Relaxed structures: R-3 Y6WO12(10-11) on Pnma SrCO3(100)

2 cells of Y6WO12(10-11) on 2 of SrCO3(100), with [10-1-2] along [001]; the film is strained by +4.9% and +0.5% in the plane and −2.0% along its normal. The learned potential PET-MAD placed the film on the substrate, for up to three pairs of terminations. DFT then relaxed up to 6 Å on each side of the interface, with the rest of the substrate held and the rest of the film rigid, and the same atoms of each slab alone.

The strained slab of R-3 Y6WO12(10-11) alone (72 O, 6 W and 36 Y atoms), relaxed in r2SCAN+rVV10:
114
Lattice="0 8.4067 0 -10.2148 0 0 0 0 30.72" pbc="T T F"
O -8.876 0.66 6.509
O -3.768 4.863 6.509
Y -1.91 3.817 6.703
Y -7.017 8.02 6.703
Y -5.179 3.196 7.187
Y -0.071 7.4 7.187
O -3.191 2.279 7.287
O -7.252 3.801 7.261
O -8.298 6.483 7.286
O -2.144 8.005 7.261
O -6.443 1.295 7.954
O -1.336 5.498 7.954
Y -8.566 2.276 8.156
O -0.555 2.839 8.173
Y -3.458 6.479 8.156
O -5.663 7.042 8.172
Y -2.025 1.206 8.814
Y -7.132 5.409 8.814
O -10.099 0.044 8.997
O -4.992 4.247 8.997
O -8.687 4.094 9.631
O -3.58 8.297 9.631
Y -5.773 0.249 9.831
Y -0.666 4.453 9.831
O -2.68 3.018 10.31
O -7.787 7.222 10.31
O -8.437 1.368 10.531
O -3.33 5.571 10.531
W -4.349 3.967 10.792
W -9.457 8.17 10.792
O -5.339 2.276 10.908
O -0.231 6.479 10.908
O -0.921 0.649 11.282
O -6.028 4.852 11.282
Y -8.033 3.413 11.645
Y -2.925 7.616 11.645
O -0.072 3.741 11.863
O -5.179 7.944 11.863
O -3.836 3.698 12.582
O -8.944 7.902 12.582
Y -1.67 2.431 12.651
Y -6.778 6.635 12.651
Y -5.236 1.432 13.159
Y -0.129 5.635 13.159
O -3.087 0.803 13.264
O -8.194 5.007 13.264
O -7.289 2.338 13.396
O -2.182 6.541 13.396
O -1.45 4.064 14.235
O -6.557 8.267 14.235
O -0.544 1.394 14.367
O -5.652 5.597 14.367
Y -8.608 0.766 14.474
Y -3.5 4.969 14.474
O -4.901 2.704 15.049
Y -7.067 3.97 14.979
O -10.008 6.907 15.049
Y -1.959 8.173 14.979
O -8.667 2.663 15.769
O -3.559 6.867 15.769
Y -0.708 2.977 15.976
Y -5.816 7.18 15.976
O -2.705 1.511 16.423
O -7.812 5.715 16.423
O -3.342 4.096 16.693
O -8.45 8.299 16.693
W -4.37 2.454 16.874
W -9.477 6.657 16.874
O -5.395 0.815 17.057
O -0.287 5.018 17.057
O -6.035 3.396 17.322
O -0.927 7.599 17.322
Y -8.028 1.932 17.772
Y -2.921 6.135 17.772
O -0.072 2.25 17.98
O -5.179 6.453 17.98
O -3.836 2.207 18.699
O -8.944 6.411 18.699
Y -1.67 0.94 18.768
Y -6.778 5.144 18.768
O -8.204 3.553 19.317
O -3.096 7.756 19.317
Y -0.19 4.046 19.43
Y -5.298 8.249 19.43
O -7.314 0.855 19.534
O -2.207 5.058 19.534
O -1.571 2.472 20.403
O -6.679 6.675 20.403
Y -3.522 3.437 20.557
O -5.668 4.157 20.571
Y -8.629 7.64 20.557
O -0.561 8.361 20.571
Y -7.277 2.59 21.055
Y -2.17 6.793 21.055
O -5.034 1.573 21.212
O -10.142 5.777 21.212
O -9.624 3.339 21.676
O -4.517 7.542 21.676
O -8.361 0.914 22.034
O -3.253 5.117 22.034
Y -0.59 1.413 22.246
Y -5.697 5.616 22.246
W -4.186 0.718 22.631
W -9.293 4.921 22.631
O -2.446 0.004 22.764
O -7.553 4.208 22.764
O -3.265 2.405 22.926
O -8.372 6.608 22.926
Y -8.13 0.155 23.933
O -5.418 0.553 23.903
Y -3.022 4.359 23.933
O -0.31 4.757 23.903
O -9.96 0.885 24.204
O -4.852 5.089 24.204
